Relaxed structures from a DFT study of interstitial H near the interface of amorphous ZrO2 on amorphous Al2O3

They can include metastable forms and reference structures, such as a clean host or a free molecule. Learned potentials proposed many of the starting structures, and made any amorphous part.

A periodic cell (Al104HO316Zr80, charge -1), relaxed in HSE06:
501
Lattice="11 11 0 -11 11 0 0 0 23.5601" pbc="T T T"
Al 3.255 7.141 0.099
Al 3.268 18.13 0.097
O 0.694 4.505 0.152
Zr 0.017 6.555 0.178
O 0.694 15.503 0.161
Zr 0.007 17.55 0.18
Zr 1.09 9.456 0.419
Zr -6.39 13.218 0.425
Zr 4.617 13.223 0.423
Zr 1.092 20.463 0.399
O -1.406 3.074 0.516
O -3.876 7.267 0.48
O 7.115 7.266 0.473
O -1.406 14.074 0.531
O 3.719 5.41 0.554
O -8.724 11.145 0.588
O 2.284 11.136 0.607
O 3.717 16.403 0.559
Zr -2.888 12.771 0.823
Zr 8.113 12.772 0.815
O -0.892 8.272 1.092
Zr -2.951 8.91 1.071
Zr 8.024 8.921 1.065
Zr -6.527 9.968 1.068
Zr 4.462 9.977 1.069
O -0.92 19.276 1.061
O 1.68 7.564 1.21
O 1.647 18.555 1.271
O -6.64 7.748 1.442
O 4.367 7.757 1.444
O -2.412 10.93 1.405
O 8.579 10.928 1.391
O -3.604 4.995 1.613
O -3.602 15.992 1.604
O 0.837 1.94 1.673
O -4.693 9.808 1.738
O 0.848 12.948 1.686
O 6.296 9.813 1.759
Zr 5.315 5.745 1.892
Zr -5.689 5.753 1.909
O -6.672 12.039 1.996
O 4.323 12.049 1.99
O -6.024 14.63 1.998
O 4.971 14.636 2.006
O -0.778 5.845 2.126
O -0.793 16.85 2.112
Zr -0.027 3.808 2.159
Zr -0.016 14.811 2.176
O 0.745 9.809 2.403
O 0.722 20.815 2.39
O 6.925 12.585 2.548
O -4.053 12.591 2.578
O -7.716 9.841 2.699
O 3.324 9.849 2.749
Zr -8.952 11.582 2.767
Zr 2.06 11.573 2.776
O 1.577 4.284 3.098
Zr -0.34 8.019 3.115
O -2.546 8.935 3.116
O 8.471 8.938 3.115
O 1.57 15.323 3.121
Zr -0.39 19.065 3.07
Zr 3.042 7.905 3.293
Zr 2.953 18.904 3.257
Zr -2.748 5.326 3.431
O 3.947 6.092 3.382
O -4.391 6.691 3.366
O 6.639 6.704 3.364
Zr -2.746 16.335 3.416
O 3.898 17.104 3.384
O -1.562 3.578 3.531
Zr -3.582 10.765 3.459
Zr 7.399 10.779 3.47
Zr -5.838 13.347 3.588
Zr 5.174 13.347 3.581
O -1.539 14.601 3.571
O 1.332 7.085 3.768
O 1.216 18.102 3.916
O 9.073 11.736 4.13
O -7.747 12.581 4.107
O 3.291 12.553 4.122
O -1.929 11.723 4.181
O -4.083 14.907 4.21
O 6.911 14.891 4.209
O -1.655 6.954 4.389
O 6.009 9.528 4.444
O -4.981 9.577 4.433
O -1.629 17.953 4.386
O 0.972 11.717 4.474
O -10.044 11.754 4.475
Zr 2.63 4.956 4.616
Zr 2.666 15.951 4.638
O -6.627 14.844 4.692
O 4.393 14.86 4.707
Zr -3.588 7.942 4.85
Zr 7.443 7.942 4.859
O -0.136 8.906 5.004
Zr -2.657 13.478 5.008
Zr 8.343 13.476 4.994
O -0.151 19.963 4.977
O -7.563 8.375 5.143
O -4.515 12.429 5.12
O 6.521 12.366 5.067
O 3.428 8.309 5.297
Zr -0.609 10.807 5.517
Zr 10.372 10.849 5.506
O -2.587 9.692 5.613
O 8.407 9.736 5.605
O 1.776 3.456 5.73
O -3.526 5.95 5.661
O 1.796 14.377 5.67
O -3.484 16.962 5.66
Zr 2.328 12.396 5.975
Zr -8.703 12.46 5.969
Zr -5.193 15.72 5.957
Zr 5.814 15.715 5.982
O 1.467 5.997 6.062
Zr -6.247 9.477 6.124
Zr -0.096 18.145 6.058
O -0.929 5.104 6.166
Zr 4.811 9.492 6.168
O 1.598 16.915 6.154
O -1.067 1.879 6.26
O 4.141 5.883 6.283
Zr -0.323 7.134 6.251
O -6.881 11.448 6.285
O 4.153 11.44 6.329
O -0.996 12.906 6.275
O -0.784 16.172 6.298
O 4.133 16.863 6.443
O -4.557 8.314 6.606
O 6.522 8.328 6.65
O -3.343 3.438 6.689
O -3.233 14.46 6.688
O -9.736 10.931 6.798
O 1.274 10.88 6.778
O 4.87 14.245 7.218
O -6.079 14.275 7.202
Zr 0.746 15.123 7.239
Zr 0.724 4.312 7.31
Zr 2.86 7.046 7.325
O 1.066 8.154 7.428
O 1.111 19.095 7.425
Zr -2.524 5.189 7.508
Zr -5.266 12.405 7.459
Zr 5.757 12.428 7.528
Zr -2.498 16.247 7.5
O -1.921 7.496 7.555
Zr -3.196 9.637 7.555
Zr 7.827 9.72 7.565
O -1.096 10.442 7.556
O 9.912 10.426 7.554
Zr 2.882 17.904 7.648
O -1.605 18.309 7.621
O -3.245 11.782 7.658
O 7.78 11.813 7.74
O -4.586 5.292 7.947
O -7.243 8.736 7.947
O -5.194 10.334 7.896
O 5.833 10.353 7.917
O 1.613 13.321 7.932
O -4.561 16.316 7.909
O 1.52 2.407 7.971
O 3.799 8.757 7.961
H -0.148 6.079 8.13
Zr -1.491 12.599 8.242
Zr -1.415 1.61 8.268
O -1.012 3.729 8.397
O 2.101 5.434 8.385
O -0.971 14.717 8.414
Zr 0.742 20.874 8.439
Zr 0.725 9.903 8.462
O 1.565 16.46 8.537
O -6.998 11.988 8.859
O 4.061 12.021 8.95
Zr 5.105 15.248 9.035
Zr -5.806 15.248 9.067
O -4.817 13.407 9.225
O 6.199 13.469 9.25
O 4.096 17.074 9.433
O -0.029 0.681 9.519
O -2.432 5.594 9.527
O 8.371 9.241 9.468
O -2.606 9.313 9.494
Zr -6.677 10.036 9.522
O -0.037 11.728 9.513
O -2.381 16.578 9.538
Zr 4.332 10.034 9.569
O 4.346 6.034 9.721
Zr -8.679 12.805 9.744
O 3.359 3.581 9.805
O -8.798 10.418 9.791
O 2.207 10.459 9.781
Zr 2.283 12.785 9.791
O 3.234 14.651 9.78
Zr -1.544 7.441 9.875
Zr -1.525 18.444 9.9
O 0.076 8.697 10.028
O 0.066 19.704 10.025
O -2 2.209 10.127
O -2.059 13.197 10.12
O -5.226 8.506 10.159
O 5.786 8.549 10.242
O 2.298 18.412 10.308
Zr 2.356 5.373 10.409
O 2.341 7.406 10.389
Zr 2.15 16.349 10.481
O 0.903 3.891 10.611
Zr -1.374 4.131 10.609
O -5.145 10.958 10.639
O 0.839 14.744 10.644
Zr -1.376 15.06 10.611
O 5.876 10.991 10.677
O -0.475 6.111 11.133
Zr -6.526 7.294 11.088
Zr -5.343 12.887 11.126
Zr 5.604 12.913 11.115
O -5.276 15.005 11.09
O 5.589 15.071 11.075
O -0.35 17.078 11.085
Zr 4.529 7.328 11.242
Zr -3.704 9.627 11.172
Zr 7.325 9.645 11.186
O -7.326 9.133 11.446
Zr -0.782 0.926 11.458
O 3.663 9.204 11.466
Zr -0.811 11.859 11.458
O -7.242 12.56 11.461
O 3.703 12.62 11.479
Zr 1.565 19.973 11.547
O -2.568 7.858 11.557
Zr 1.569 8.952 11.566
O -2.508 18.873 11.595
O 1.332 1.526 11.684
O 1.297 12.45 11.735
O -2.772 11.35 11.93
O 8.257 11.365 11.919
O -2.754 4.485 12.125
O -0.76 2.817 12.22
O -4.834 6.589 12.204
O -0.811 13.734 12.247
O -2.692 15.494 12.164
O 3.255 16.924 12.202
Al 0.939 3.276 12.319
Al -4.471 4.86 12.269
O 3.28 5.89 12.255
O 6.231 6.574 12.251
O -0.045 10.123 12.289
Al -4.413 15.843 12.299
O -0.02 21.159 12.269
Al 0.888 14.186 12.363
Al -0.221 6.311 12.877
Al 2.727 12.224 12.925
Al -8.252 12.254 12.9
O 6.461 13.105 12.932
Al -0.207 17.294 12.856
O 1.143 7.485 13.036
O -4.518 13.094 12.96
O 1.144 18.478 13.007
Al -3.437 7.368 13.101
Al -3.386 18.374 13.13
O -4.007 9.118 13.156
O 7.007 9.119 13.158
O 0.688 15.794 13.215
O 0.686 4.827 13.253
O -8.882 10.511 13.391
O 2.107 10.48 13.414
O 2.218 2.922 13.537
Al -2.883 12.336 13.525
Al 8.112 12.352 13.5
O 2.198 13.892 13.555
O -1.9 6.348 13.694
O -1.858 17.345 13.704
Al 2.746 6.586 13.821
O 4.234 11.659 13.849
O 9.845 11.797 13.817
Al 2.751 17.604 13.804
O -6.766 11.674 13.863
O -1.174 11.754 13.854
O -4.372 4.657 14.031
Al -10.673 10.703 14.046
Al -2.588 4.581 14.113
O -7.454 8.208 14.143
O 3.592 8.185 14.104
Al 0.316 10.676 14.061
O -4.341 15.638 14.059
Al -2.554 15.568 14.146
O -2.346 2.848 14.418
Al -7.428 10.038 14.432
Al 3.582 10.019 14.428
Al -5.367 12.529 14.431
Al 5.624 12.535 14.415
O -2.34 13.829 14.453
O 4.409 5.883 14.694
O -3.961 11.456 14.729
O 7.04 11.47 14.703
O 4.388 16.895 14.664
Al 1.515 4.083 14.847
Al -4.14 9.679 14.835
Al 6.866 9.695 14.833
Al 1.518 15.078 14.847
O -4.226 7.356 14.904
O 6.803 7.355 14.914
O 0.846 1.206 15.094
Al -0.781 2.141 15.077
O 0.845 12.189 15.099
Al -0.779 13.118 15.098
Al 4.93 7.549 15.193
Al -6.095 7.563 15.187
O 1.962 5.825 15.271
Al -5.568 15.634 15.31
Al 5.415 15.649 15.294
O 1.953 16.823 15.25
O -5.819 9.509 15.428
O 5.19 9.506 15.419
O -0.194 9.64 15.401
O -0.191 20.658 15.381
O -0.178 3.835 15.503
O 5.227 13.857 15.534
O -0.177 14.836 15.494
O -5.765 13.845 15.558
O -2.773 9.177 15.84
O 8.232 9.195 15.841
O -2.582 5.218 15.965
O -7.968 10.769 15.965
O 3.036 10.756 15.959
O -2.563 16.218 15.98
Al -2.801 7.309 16.081
Al -2.791 18.327 16.103
O 2.377 3.18 16.177
Al -8.819 12.326 16.231
Al 2.184 12.313 16.233
O 2.377 14.173 16.176
O -1.026 7.082 16.392
O -1.019 18.097 16.399
Al -1.685 10.419 16.547
Al 9.321 10.435 16.542
O -1.388 12.219 16.502
O 9.593 12.233 16.473
Al -0.779 5.185 16.615
Al -0.768 16.189 16.62
Al 0.047 8.459 16.692
Al 0.058 19.476 16.675
O -6.671 7.385 16.855
O 4.348 7.407 16.859
Al 2.22 6.232 17.008
Al 2.234 17.239 16.992
O -5.145 15.892 17.07
O 5.84 15.892 17.058
Al -6.659 10.303 17.17
Al 4.346 10.303 17.166
O 1.614 7.911 17.349
O 5.252 11.771 17.342
Al -5.514 13.43 17.323
Al 5.481 13.441 17.302
O 1.618 18.916 17.34
O -5.746 11.761 17.393
Al -3.372 4.662 17.503
O -3.766 13.848 17.538
O 7.227 13.855 17.525
Al -3.36 15.652 17.511
O 0.686 5.493 17.554
O 0.698 16.497 17.551
O -3.646 7.154 17.676
Al 8.484 12.662 17.743
O -3.638 18.167 17.688
O -0.652 9.706 17.82
O -2.987 10.97 17.822
O 8.023 10.977 17.825
Al -2.512 12.65 17.754
O -0.636 20.725 17.806
O -8.549 12.533 17.941
O 2.453 12.528 17.942
Al 2.511 3.375 17.97
Al -5.384 7.634 18.003
Al 5.625 7.648 18.014
Al 2.512 14.371 17.968
O -1.452 4.364 18.106
O 3.174 5.177 18.071
O -1.435 15.361 18.115
O 3.172 16.171 18.062
O -5.448 9.363 18.195
O 5.564 9.38 18.2
O -8.024 10.059 18.402
O 2.98 10.061 18.401
Al 4.884 4.989 18.631
O -6.617 14.169 18.584
O 4.384 14.165 18.58
Al 4.879 15.983 18.629
Al 2.126 8.651 18.885
Al -4.091 10.211 18.92
Al 6.928 10.211 18.928
Al 2.123 19.648 18.883
O 1.137 3.539 19.146
O 1.141 14.537 19.146
Al 0.114 5.044 19.234
O -3.416 5.107 19.247
Al 0.121 16.042 19.233
O -1.904 2.056 19.318
O -1.902 13.049 19.327
O -3.402 16.104 19.251
O -5.71 6.585 19.356
O 5.3 6.589 19.36
Al -0.323 10.371 19.433
Al -8.338 11.495 19.449
Al -0.322 21.374 19.429
Al -3.002 6.937 19.458
Al 2.661 11.495 19.452
Al -2.997 17.931 19.465
O -1.269 6.814 19.665
O -3.33 8.822 19.713
O 7.678 8.818 19.719
O -1.266 17.81 19.674
Al -2.221 3.83 19.773
O 0.66 8.97 19.841
O -10.16 11.623 19.76
O 0.838 11.625 19.76
Al -2.212 14.824 19.782
O 0.654 19.967 19.834
O 1.116 6.226 20.171
O 3.027 7.915 20.18
O 1.116 17.221 20.18
O 3.019 18.915 20.185
O -4.327 11.408 20.279
O 6.674 11.414 20.275
Al 0.978 2.301 20.4
Al 0.973 13.303 20.404
O -5.685 15.433 20.45
O -8.27 12.994 20.465
O 2.726 12.995 20.468
O 5.306 15.433 20.452
Al -0.004 7.531 20.609
O -1.571 10.786 20.579
O 9.427 10.789 20.572
Al -7.047 14.211 20.582
Al 3.947 14.212 20.589
Al -0.001 18.532 20.612
O -0.782 4.223 20.745
Al -2.769 12.271 20.72
Al 8.231 12.277 20.712
O -7.282 10.622 20.766
O 3.721 10.626 20.765
O -0.771 15.211 20.752
Al 2.679 6.303 21.018
O 7.791 14.033 21.044
Al 2.675 17.302 21.028
O -3.204 14.03 21.052
Al -5.308 6.073 21.179
Al 5.691 6.071 21.183
O -3.757 6.939 21.169
O -3.754 17.933 21.175
O 2.961 4.517 21.353
Al -3.769 8.672 21.423
Al 7.23 8.666 21.424
Al -7.063 8.87 21.4
Al 3.942 8.87 21.399
Al -5.757 11.266 21.448
Al 5.247 11.266 21.447
O 2.954 15.517 21.363
O -5.965 13.216 21.602
O 5.033 13.218 21.605
O -5.358 9.35 21.685
O 5.647 9.354 21.678
O -6.704 6.942 21.945
O 4.299 6.945 21.942
Al -4.652 14.449 21.859
Al 6.347 14.455 21.855
O 0.424 2.407 22.105
O 0.427 13.402 22.115
O 0.02 8.034 22.311
Al -1.503 10.629 22.332
Al 9.489 10.63 22.327
O 0.037 19.039 22.314
O -2.567 12.012 22.491
O 8.43 12.015 22.483
Al -0.688 3.848 22.562
O -4.642 5.064 22.597
O -2.619 9.293 22.602
O 8.374 9.294 22.599
Al -0.686 14.839 22.571
O -4.647 16.058 22.602
O 1.925 6.334 22.659
O 1.924 17.339 22.678
O -1.613 5.486 22.967
O -1.613 16.483 22.961
Al 2.463 4.542 23.121
O -7.904 8.92 23.063
O 3.113 8.934 23.059
O 0.034 10.941 23.084
Al 2.46 15.536 23.131
O 0.03 21.936 23.073
O -5.955 11.327 23.224
O 5.057 11.329 23.227
O 2.741 2.77 23.448
Al 1.237 1.534 23.505
Al -3.283 5.698 23.539
Al 1.237 12.525 23.517
O -4.453 13.675 23.511
O 6.551 13.686 23.508
O 2.743 13.764 23.452
Al -3.283 16.7 23.53
